Relaxed structures from a DFT study of the Ta-terminated rock-salt TaN(111) / fcc Ir(111) junction

They can include metastable forms and reference structures, such as a clean host or a free molecule. Learned potentials proposed many of the starting structures, and made any amorphous part.

The stack (20 Ir, 12 N and 12 Ta atoms), relaxed in r2SCAN under constraints:
44
Lattice="5.4111 0 0 -2.7056 4.6861 0 0 0 34" pbc="T T F"
N 1.804 0 6.5
N -0.902 1.562 6.5
N 1.804 3.124 6.5
Ta 3.607 0 7.76
Ta 0.902 1.562 7.76
Ta -1.804 3.124 7.76
N 0 0 9.021
N 2.706 1.562 9.021
N 0 3.124 9.021
Ta -0.844 1.669 10.323
Ta -0.823 4.572 10.339
Ta 1.682 3.133 10.372
N 0.881 1.379 11.615
N 3.558 3.156 11.624
N 3.587 0.191 11.663
Ta 0.073 3.132 12.731
Ta 2.57 1.737 12.923
Ta 2.59 4.601 12.98
N -0.912 4.671 13.972
N 4.443 1.62 14.13
N 1.612 3.149 14.337
Ta 3.445 0.076 15.417
Ta 0.822 1.505 15.415
Ta 3.515 3.206 15.376
Ir -0.988 4.672 17.541
Ir 3.036 2.27 17.634
Ir 1.805 4.663 17.643
Ir 0.339 2.399 17.674
Ir 3.088 0.736 19.917
Ir 0.383 0.8 19.923
Ir -1.024 3.117 19.913
Ir 1.722 3.11 19.907
Ir 1.729 1.55 22.141
Ir 4.423 1.55 22.135
Ir 0.36 3.883 22.137
Ir 3.064 3.902 22.14
Ir 0.363 2.332 24.34
Ir 3.069 2.332 24.34
Ir -0.99 4.675 24.34
Ir 1.716 4.675 24.34
Ir 0.363 0.769 26.566
Ir 3.069 0.769 26.566
Ir -0.99 3.113 26.566
Ir 1.716 3.113 26.566

The stack (20 Ir, 12 N and 12 Ta atoms), relaxed in r2SCAN under constraints:
44
Lattice="5.4111 0 0 -2.7056 4.6861 0 0 0 34" pbc="T T F"
N 1.804 0 6.5
N -0.902 1.562 6.5
N 1.804 3.124 6.5
Ta 3.607 0 7.76
Ta 0.902 1.562 7.76
Ta -1.804 3.124 7.76
N 0 0 9.021
N 2.706 1.562 9.021
N 0 3.124 9.021
Ta 1.865 0.123 10.341
Ta 4.385 1.567 10.322
Ta 1.866 3.018 10.374
N -1.631 3.201 11.629
N 0.911 4.636 11.621
N 0.75 1.451 11.655
Ta 2.666 1.625 12.732
Ta 2.634 4.496 12.933
Ta 0.155 3.075 12.969
N -0.872 4.685 13.975
N 4.503 1.493 14.129
N 1.891 2.954 14.34
Ta 0.93 1.395 15.417
Ta -1.702 3.094 15.415
Ta 0.889 4.576 15.381
Ir -0.842 4.629 17.544
Ir 0.478 2.369 17.642
Ir 1.934 4.631 17.644
Ir 3.171 2.229 17.673
Ir 3.233 0.694 19.917
Ir 0.533 0.761 19.919
Ir -0.874 3.072 19.927
Ir 1.866 3.077 19.908
Ir -0.841 1.508 22.137
Ir 1.876 1.511 22.141
Ir 0.508 3.843 22.143
Ir -2.199 3.863 22.142
Ir 0.512 2.292 24.342
Ir 3.218 2.292 24.342
Ir -0.84 4.635 24.342
Ir 1.865 4.635 24.342
Ir 0.512 0.729 26.568
Ir 3.218 0.729 26.568
Ir -0.84 3.073 26.568
Ir 1.865 3.073 26.568

The stack (20 Ir, 12 N and 12 Ta atoms), relaxed in r2SCAN under constraints:
44
Lattice="5.4111 0 0 -2.7056 4.6861 0 0 0 34" pbc="T T F"
N 1.804 0 6.5
N -0.902 1.562 6.5
N 1.804 3.124 6.5
Ta 3.607 0 7.76
Ta 0.902 1.562 7.76
Ta -1.804 3.124 7.76
N 0 0 9.021
N 2.706 1.562 9.021
N 0 3.124 9.021
Ta 1.87 0.103 10.325
Ta 4.371 1.577 10.339
Ta 1.873 3.024 10.373
N 0.755 1.45 11.613
N 0.955 4.662 11.625
N -1.627 3.203 11.666
Ta 2.674 1.631 12.735
Ta 0.222 3.091 12.92
Ta 2.69 4.545 12.982
N 4.501 1.548 13.972
N -0.819 4.657 14.131
N 1.92 2.974 14.34
Ta 0.891 1.469 15.415
Ta -1.658 3.025 15.416
Ta 1.016 4.651 15.38
Ir 4.533 1.485 17.542
Ir 0.441 3.768 17.64
Ir 3.13 3.9 17.64
Ir 1.901 1.498 17.68
Ir 0.491 0.735 19.927
Ir 3.202 0.674 19.916
Ir -0.917 3.045 19.919
Ir 1.823 3.051 19.908
Ir 0.469 2.277 22.142
Ir 3.174 2.257 22.14
Ir -0.878 4.61 22.137
Ir 1.837 4.607 22.144
Ir 1.827 1.485 24.342
Ir 4.533 1.485 24.342
Ir 0.474 3.828 24.342
Ir 3.18 3.828 24.342
Ir 0.474 0.704 26.568
Ir 3.18 0.704 26.568
Ir -0.878 3.047 26.568
Ir 1.827 3.047 26.568

The stack (20 Ir, 12 N and 12 Ta atoms), relaxed in r2SCAN under constraints:
44
Lattice="5.4111 0 0 -2.7056 4.6861 0 0 0 34" pbc="T T F"
N 1.804 0 6.5
N -0.902 1.562 6.5
N 1.804 3.124 6.5
Ta 3.607 0 7.76
Ta 0.902 1.562 7.76
Ta -1.804 3.124 7.76
N 0 0 9.021
N 2.706 1.562 9.021
N 0 3.124 9.021
Ta 1.874 0.115 10.339
Ta 1.867 3.018 10.321
Ta 4.386 1.562 10.374
N 0.851 1.547 11.621
N -1.825 3.312 11.63
N 0.879 4.499 11.652
Ta 2.775 1.559 12.728
Ta -0.13 2.968 12.933
Ta 5.289 0.113 12.965
N 1.783 0.025 13.976
N 1.749 3.089 14.125
N 4.313 1.558 14.335
Ta 0.81 1.505 15.376
Ta 3.529 3.199 15.423
Ta 0.747 4.632 15.416
Ir 1.725 0.034 17.527
Ir 4.514 0.041 17.633
Ir 0.338 2.437 17.627
Ir 3.048 2.31 17.675
Ir 1.674 1.583 19.924
Ir 4.433 1.597 19.915
Ir 3.102 3.901 19.935
Ir 0.385 3.983 19.925
Ir 1.721 0.035 22.153
Ir 4.434 0.035 22.151
Ir 0.363 2.384 22.15
Ir 3.07 2.369 22.153
Ir 0.367 0.816 24.347
Ir 3.073 0.816 24.347
Ir -0.986 3.159 24.347
Ir 1.72 3.159 24.347
Ir 1.72 1.597 26.572
Ir 4.425 1.597 26.572
Ir 0.367 3.94 26.572
Ir 3.073 3.94 26.572

One of the parted halves (12 N and 12 Ta atoms), relaxed in r2SCAN with the first 9 atoms held:
24
Lattice="5.4111 0 0 -2.7056 4.6861 0 0 0 34" pbc="T T F"
N 1.804 0 6.5
N -0.902 1.562 6.5
N 1.804 3.124 6.5
Ta 3.607 0 7.76
Ta 0.902 1.562 7.76
Ta -1.804 3.124 7.76
N 0 0 9.021
N 2.706 1.562 9.021
N 0 3.124 9.021
Ta 1.672 3.126 10.329
Ta -0.777 1.635 10.363
Ta -0.777 4.614 10.362
N 3.502 3.126 11.501
N 3.769 0.077 11.709
N 1.065 1.487 11.709
Ta -0.015 3.125 12.728
Ta 2.907 1.641 13.005
Ta -2.505 4.612 13.007
N 2.065 0.047 14.138
N -0.642 1.517 14.141
N 1.738 3.127 14.055
Ta -1.623 3.126 15.232
Ta 1.11 1.577 15.363
Ta 1.109 4.672 15.365

One of the parted halves (20 Ir atoms), relaxed in r2SCAN with the first 8 atoms held:
20
Lattice="5.4111 0 0 -2.7056 4.6861 0 0 0 34" pbc="T T F"
Ir 0.363 2.332 24.34
Ir 3.069 2.332 24.34
Ir -0.99 4.675 24.34
Ir 1.716 4.675 24.34
Ir 0.363 0.769 26.566
Ir 3.069 0.769 26.566
Ir -0.99 3.113 26.566
Ir 1.716 3.113 26.566
Ir 0.368 2.332 17.722
Ir 3.074 2.332 17.722
Ir -0.984 4.675 17.722
Ir 1.721 4.675 17.722
Ir 0.37 0.772 19.901
Ir 3.076 0.772 19.901
Ir -0.982 3.115 19.901
Ir 1.723 3.115 19.901
Ir 1.72 1.552 22.125
Ir 4.425 1.552 22.125
Ir 0.367 3.895 22.125
Ir 3.072 3.895 22.125
